Relaxed structures from a DFT study of an O vacancy holding one H in amorphous InGaZnO4

They can include metastable forms and reference structures, such as a clean host or a free molecule. Learned potentials proposed many of the starting structures, and made any amorphous part.

A periodic cell (Ga24HIn24O95Zn24, charge +1), relaxed in HSE06:
168
Lattice="12.9318 0 0 0 12.9318 0 0 0 12.9318" pbc="T T T"
O 11.108 1.7 0.091
In 7.82 3.563 0.104
O 12.87 6.339 0.181
O 4.469 8.64 0.331
O 1.978 11.886 0.268
Zn 10.924 6.101 0.378
In 6.312 7.207 0.386
O 7.939 1.437 0.474
O 2.558 1.655 0.617
Ga 3.274 5.44 0.634
O 5.055 0.985 0.802
O 7.605 5.572 0.803
Ga 1.375 3.019 0.891
In 5.565 10.249 1.125
O 1.405 9.101 1.321
Ga 0.48 7.486 1.446
In 11.003 3.286 1.549
Ga 8.637 11.595 1.457
O 4.614 6.248 1.554
O 2.156 4.456 1.744
Zn 2.735 12.803 1.705
Zn 10.362 8.646 1.764
O 6.828 11.853 1.822
Zn 3.369 8.078 1.863
O 6.723 8.66 1.922
O 12.926 2.611 1.978
O 8.917 3.4 2.005
O 10.804 5.382 2.242
O 9.435 10.205 2.361
O 4.158 11.327 2.36
O 9.482 12.86 2.53
In 8.691 5.489 2.581
O 1.768 6.874 2.603
In 8.34 1.561 2.729
O 12.153 8.159 2.696
In 5.29 0.161 2.862
O 9.336 7.478 3.134
Zn 5.313 5.577 3.176
O 3.116 0.761 3.317
O 6.415 1.778 3.324
Ga 1.482 5.164 3.376
Zn 0.963 9.053 3.426
O 2.999 9.01 3.615
In 7.888 8.963 3.59
Ga 0.016 2.357 3.835
O 11.149 2.759 3.845
Zn 3.265 2.625 3.88
O 7.099 5.096 3.878
Zn 9.831 11.562 3.917
In 11.176 6.614 3.952
O 1.515 3.4 4.148
O 4.596 3.939 4.088
Ga 3.959 10.645 4.088
O 12.812 5.406 4.388
O 5.563 9.726 4.398
O 4.648 6.868 4.484
O 0.371 0.709 4.568
In 6.439 3.187 4.846
O 8.359 10.517 4.882
O 5.215 12.304 4.924
Ga 2.133 0.284 5.007
O 8.511 2.275 4.987
O 9.466 5.182 4.993
O 2.321 5.838 5.002
Ga 2.805 7.659 4.957
O 2.529 11.406 5.005
Ga 10.026 3.338 5.138
O 7.273 7.638 5.37
O 1.071 8.639 5.361
Ga 5.452 8.25 5.506
Zn 4.173 5.216 5.603
Ga 7.623 5.796 5.624
Zn 6.578 11.038 5.615
O 10.565 12.106 5.562
O 3.308 1.628 5.687
Ga 0.856 5.145 5.993
O 11.311 7.157 5.969
Zn 12.31 12.787 6.126
O 6.135 4.832 6.353
O 3.81 8.088 6.449
Zn 1.48 10.611 6.447
H 12.849 11.096 6.399
In 4.865 0.571 6.617
Ga 12.851 7.923 6.611
Ga 9.366 11.149 6.614
Zn 8.115 1.277 6.67
O 6.283 2.113 6.681
O 0.514 3.543 6.752
O 7.735 12.214 6.819
O 10.477 3.504 6.891
O 1.439 0.38 7.012
In 10.361 5.629 7.071
O 6.026 9.399 7.066
O 3.325 4.482 7.222
O 9.561 9.366 7.156
In 2.24 2.48 7.297
O 0.88 6.446 7.321
O 8.396 6.187 7.367
In 7.858 8.353 7.406
In 5.203 3.737 8.008
O 2.41 10.188 8.049
O 11.775 0.964 8.108
O 12.479 8.685 8.227
In 4.168 9.136 8.195
O 4.108 1.919 8.32
In 12.074 3.155 8.3
O 10.032 11.567 8.341
O 5.16 12.392 8.332
Zn 2.738 5.888 8.631
O 8.557 1.142 8.665
O 11.468 5.238 8.733
Zn 10.825 9.735 8.664
In 0.732 0.137 8.933
In 7.164 12.325 8.869
Ga 10.265 0.323 8.97
Zn 12.751 6.574 9.086
O 1.215 2.349 9.159
Zn 7.73 5.843 9.299
O 7.207 7.745 9.253
O 3.001 7.669 9.35
O 6.604 4.194 9.532
In 1.163 9.439 9.525
O 0.041 11.229 9.585
Ga 4.445 0.685 9.698
O 3.956 4.527 9.73
O 7.616 10.682 9.942
Zn 7.461 2.363 9.976
O 1.256 5.363 10.124
O 11.288 2.978 10.243
O 4.949 9.404 10.164
O 3.048 12.426 10.201
O 6.29 0.761 10.444
Ga 6.768 9.121 10.418
O 9.227 5.86 10.54
O 10.166 9.288 10.492
In 2.263 3.532 10.588
O 0.132 7.821 10.679
O 10.332 12.756 10.773
Ga 10.068 4.254 10.903
Ga 5.26 4.665 11.029
Zn 9.246 10.942 10.982
O 0.195 0.621 11.094
O 3.643 1.834 11.091
Zn 3.952 10.92 11.078
O 8.72 2.998 11.241
Zn 12.055 11.85 11.215
In 3.811 7.917 11.306
Zn 9.122 7.665 11.356
O 2.348 9.681 11.355
Ga 12.192 2.177 11.636
Ga 0.957 6.424 11.586
O 5.334 6.406 11.576
Zn 11.644 8.816 11.674
In 2.13 0.475 11.818
O 7.439 8.455 11.981
O 0.735 3.218 12.103
O 5.913 3.363 12.193
Zn 9.538 0.862 12.334
O 5.393 11.31 12.275
O 3.497 4.064 12.402
O 12.462 10.403 12.404
O 2.503 6.757 12.514
In 6.562 0.046 12.575
O 8.597 11.877 12.591
O 10.603 4.39 12.654
Ga 4.348 2.381 12.775
Ga 1.307 10.239 12.816
O 10.416 7.889 12.93

A periodic cell (Ga24HIn24O95Zn24, charge +1), relaxed in r2SCAN:
168
Lattice="12.9318 0 0 0 12.9318 0 0 0 12.9318" pbc="T T T"
O 11.124 1.602 0.159
In 7.761 3.451 0.209
O 4.567 8.637 0.225
O 1.984 11.806 0.27
Zn 11.101 6.011 0.375
O 0.063 6.446 0.404
In 6.339 7.167 0.411
O 7.973 1.343 0.575
O 2.596 1.597 0.689
Ga 3.3 5.423 0.708
O 5.119 0.952 0.761
O 7.618 5.495 0.804
Ga 1.437 2.996 0.941
In 5.672 10.243 1.084
O 1.49 9.026 1.157
Ga 8.692 11.668 1.543
In 11.027 3.232 1.569
O 4.699 6.185 1.556
Zn 10.196 8.284 1.619
Zn 3.301 8.389 1.635
O 2.14 4.473 1.814
Ga 0.512 7.626 1.762
Zn 2.663 12.668 1.772
O 6.897 11.815 1.948
O 0.03 2.575 1.999
O 8.948 3.327 2.048
O 6.724 8.634 1.973
O 9.45 10.031 2.069
O 10.8 5.336 2.247
O 4.223 11.336 2.312
In 8.676 5.402 2.599
O 11.95 8.144 2.739
H 10.169 10.313 2.688
O 9.674 12.77 2.659
In 5.285 0.23 2.77
In 8.458 1.47 2.86
O 1.82 6.879 2.85
O 9.255 7.408 3.133
O 6.474 1.832 3.239
Zn 5.299 5.535 3.2
O 3.035 0.694 3.339
O 3.226 9.024 3.429
Ga 1.453 5.096 3.469
In 7.85 8.921 3.681
Ga 0.028 2.306 3.839
Zn 3.245 2.537 3.917
O 11.146 2.676 3.867
O 7.066 5.05 3.898
Zn 12.293 9.831 3.931
Zn 10.957 11.861 3.904
In 11.104 6.545 4.004
Ga 4.03 10.601 4.026
O 4.54 3.895 4.12
O 1.509 3.336 4.213
O 12.767 5.37 4.457
Ga 2.838 7.557 4.484
O 5.689 9.808 4.532
O 0.307 0.635 4.553
O 4.66 6.808 4.582
O 8.528 10.585 4.741
In 6.42 3.146 4.839
O 5.296 12.452 4.811
O 8.526 2.251 5.005
O 9.449 5.13 4.995
Ga 2.071 0.178 5.053
O 2.306 5.807 5.1
O 2.675 11.365 5.074
Zn 6.834 11.385 5.12
Ga 10.047 3.314 5.162
O 7.278 7.618 5.357
O 0.468 9.028 5.351
Ga 5.363 8.272 5.525
Ga 7.584 5.775 5.629
O 3.256 1.534 5.73
Zn 4.132 5.154 5.656
O 10.645 12.376 5.727
O 11.13 7.137 6.019
Ga 0.794 5.256 6.087
O 3.422 8.517 6.066
Zn 1.95 9.98 6.207
Zn 12.263 0.25 6.344
O 6.101 4.801 6.368
Ga 9.367 11.209 6.461
In 4.881 0.502 6.621
Zn 8.156 1.308 6.693
O 6.28 2.09 6.694
Ga 12.594 8.044 6.67
O 7.721 12.266 6.706
O 0.525 3.622 6.84
O 10.489 3.451 6.925
O 1.256 0.318 6.973
O 9.496 9.43 7.098
In 10.332 5.565 7.15
In 2.236 2.487 7.298
O 3.334 4.43 7.293
O 0.721 6.604 7.334
O 5.833 8.741 7.269
O 8.346 6.12 7.392
In 7.876 8.279 7.431
In 5.249 3.643 8.021
O 2.309 10.119 8.091
O 11.789 0.988 8.199
In 4.006 8.949 8.185
O 4.097 1.844 8.321
O 12.273 8.76 8.314
O 9.837 11.624 8.323
O 5.199 12.327 8.346
In 12.1 3.153 8.385
O 8.558 1.189 8.666
Zn 2.81 5.709 8.748
Zn 10.646 9.82 8.695
O 11.462 5.195 8.819
In 7.251 12.287 8.807
In 0.845 0.104 9.014
Ga 10.252 0.337 8.997
O 1.25 2.31 9.18
Zn 12.79 6.506 9.156
Zn 7.74 5.787 9.328
O 3.055 7.478 9.331
O 7.565 7.773 9.437
In 0.98 9.475 9.54
O 12.845 11.275 9.549
O 6.651 4.139 9.551
Ga 4.466 0.63 9.704
O 4.001 4.404 9.789
Zn 7.503 2.336 10.013
O 7.58 10.709 10.021
O 4.948 9.343 10.127
O 2.985 12.404 10.15
O 1.265 5.336 10.236
O 11.266 2.867 10.285
O 6.319 0.741 10.427
Ga 6.764 9.127 10.466
O 10.118 9.309 10.521
O 9.203 5.731 10.584
In 2.271 3.482 10.666
O 0.119 7.763 10.715
O 10.281 12.756 10.794
Ga 10.084 4.173 10.964
Ga 5.339 4.621 11.036
Zn 3.948 10.87 11.015
O 3.662 1.766 11.12
Zn 9.209 10.912 11.088
O 0.203 0.585 11.15
Zn 9.033 7.62 11.232
Zn 11.991 11.861 11.233
In 3.861 7.85 11.269
O 2.337 9.649 11.255
O 8.754 2.879 11.362
O 5.438 6.366 11.524
Ga 12.196 2.144 11.714
Ga 0.973 6.445 11.726
Zn 11.591 8.757 11.669
In 2.149 0.432 11.875
O 7.429 8.502 12.063
O 0.761 3.158 12.159
O 5.917 3.291 12.19
O 5.376 11.309 12.238
Zn 9.519 0.921 12.303
O 12.441 10.36 12.328
In 6.611 0.017 12.508
O 3.47 4.004 12.498
O 2.603 6.716 12.519
O 10.866 4.296 12.621
Ga 1.285 10.185 12.727
O 8.584 11.852 12.655
Ga 4.346 2.342 12.803
O 10.369 7.692 12.779

A periodic cell (Ga24HIn24O95Zn24, charge +1), relaxed in HSE06:
168
Lattice="12.9318 0 0 0 12.9318 0 0 0 12.9318" pbc="T T T"
O 11.118 1.615 0.149
In 7.746 3.452 0.209
O 4.578 8.633 0.236
O 1.983 11.803 0.264
Zn 11.134 6.007 0.389
O 0.083 6.465 0.387
In 6.337 7.161 0.416
O 7.95 1.354 0.57
O 2.567 1.581 0.681
Ga 3.299 5.418 0.715
O 5.105 0.961 0.78
O 7.616 5.49 0.808
Ga 1.443 3.008 0.93
O 1.482 9.025 1.149
In 5.669 10.243 1.101
Ga 8.678 11.674 1.548
In 11.023 3.232 1.566
O 4.713 6.157 1.55
Zn 10.203 8.3 1.623
Zn 3.288 8.403 1.627
O 2.129 4.481 1.826
Ga 0.516 7.624 1.764
Zn 2.663 12.683 1.765
O 6.886 11.822 1.941
O 0.025 2.59 1.983
O 8.947 3.326 2.035
O 6.734 8.643 1.969
O 9.456 10.048 2.061
O 10.795 5.333 2.254
O 4.224 11.336 2.323
In 8.68 5.401 2.588
O 9.648 12.793 2.65
O 11.954 8.132 2.736
H 10.164 10.326 2.682
In 5.279 0.226 2.787
In 8.441 1.484 2.846
O 1.808 6.876 2.863
O 9.252 7.403 3.125
Zn 5.3 5.516 3.203
O 3.043 0.694 3.349
O 6.474 1.815 3.256
O 3.221 9.014 3.429
Ga 1.442 5.092 3.479
In 7.851 8.903 3.68
Ga 0.023 2.294 3.814
Zn 3.229 2.538 3.942
O 11.146 2.677 3.856
O 7.078 5.038 3.888
Zn 12.305 9.849 3.918
Zn 10.97 11.909 3.882
In 11.105 6.549 3.996
Ga 4.008 10.593 4.025
O 4.55 3.877 4.132
O 1.488 3.33 4.211
O 0.303 0.632 4.541
O 12.764 5.382 4.466
Ga 2.844 7.541 4.478
O 5.661 9.808 4.535
O 4.659 6.796 4.579
O 8.503 10.556 4.741
In 6.428 3.143 4.837
O 5.303 12.468 4.825
O 8.528 2.255 5.002
O 9.45 5.132 4.984
Ga 2.059 0.176 5.057
Ga 10.046 3.318 5.145
O 2.306 5.795 5.101
O 2.673 11.368 5.08
Zn 6.814 11.361 5.142
O 7.265 7.608 5.345
O 0.445 9.065 5.369
Ga 5.346 8.27 5.515
Ga 7.589 5.769 5.614
Zn 4.139 5.145 5.654
O 10.635 12.368 5.72
O 3.233 1.525 5.753
O 11.124 7.151 6.002
Ga 0.787 5.279 6.092
O 3.418 8.497 6.058
Zn 1.96 9.969 6.213
Zn 12.248 0.243 6.343
O 6.124 4.783 6.36
Ga 9.363 11.196 6.452
In 4.874 0.513 6.618
Zn 8.142 1.285 6.679
O 6.276 2.087 6.683
Ga 12.572 8.072 6.672
O 7.724 12.246 6.715
O 10.512 3.474 6.896
O 0.557 3.659 6.884
O 1.227 0.324 6.976
In 10.339 5.578 7.122
O 9.457 9.425 7.103
In 2.247 2.502 7.314
O 3.375 4.422 7.304
O 0.705 6.639 7.315
O 5.822 8.73 7.255
O 8.36 6.121 7.372
In 7.854 8.264 7.411
In 5.266 3.63 8.013
O 2.327 10.065 8.099
O 11.765 1.014 8.205
In 4.013 8.911 8.192
O 4.107 1.85 8.323
O 12.272 8.808 8.306
O 9.863 11.613 8.306
O 5.21 12.355 8.334
In 12.084 3.176 8.375
O 8.545 1.163 8.667
Zn 10.608 9.794 8.696
O 11.472 5.216 8.775
Zn 2.854 5.674 8.784
In 7.237 12.281 8.806
In 0.801 0.162 9.008
Ga 10.243 0.319 8.994
Zn 12.821 6.494 9.144
O 1.26 2.315 9.182
Zn 7.765 5.788 9.311
O 3.135 7.435 9.344
O 7.55 7.768 9.407
O 6.653 4.135 9.54
In 0.972 9.51 9.539
O 12.892 11.319 9.564
Ga 4.471 0.637 9.71
O 4.006 4.365 9.815
Zn 7.507 2.318 10.019
O 7.574 10.709 10.012
O 4.961 9.332 10.131
O 1.286 5.339 10.241
O 3.032 12.399 10.177
O 11.277 2.907 10.286
O 6.312 0.736 10.446
Ga 6.777 9.113 10.453
O 10.106 9.307 10.535
O 9.216 5.729 10.576
In 2.267 3.476 10.688
O 0.136 7.77 10.692
O 10.284 12.747 10.79
Ga 10.074 4.173 10.987
Ga 5.364 4.619 11.02
Zn 3.968 10.857 11.022
O 3.647 1.767 11.128
Zn 9.196 10.922 11.088
O 0.212 0.613 11.156
Zn 12.01 11.881 11.237
Zn 9.046 7.607 11.256
In 3.886 7.844 11.277
O 2.341 9.637 11.252
O 8.739 2.894 11.368
O 5.439 6.352 11.538
Ga 12.194 2.165 11.714
Ga 0.997 6.469 11.714
Zn 11.596 8.755 11.659
In 2.152 0.416 11.866
O 7.426 8.469 12.047
O 0.749 3.18 12.16
O 5.896 3.31 12.209
Zn 9.518 0.9 12.326
O 12.455 10.358 12.307
O 5.389 11.304 12.265
In 6.592 0.02 12.533
O 3.422 3.973 12.539
O 2.622 6.713 12.517
O 10.856 4.299 12.636
Ga 1.292 10.183 12.718
O 8.584 11.874 12.663
Ga 4.333 2.338 12.804
O 10.39 7.686 12.79
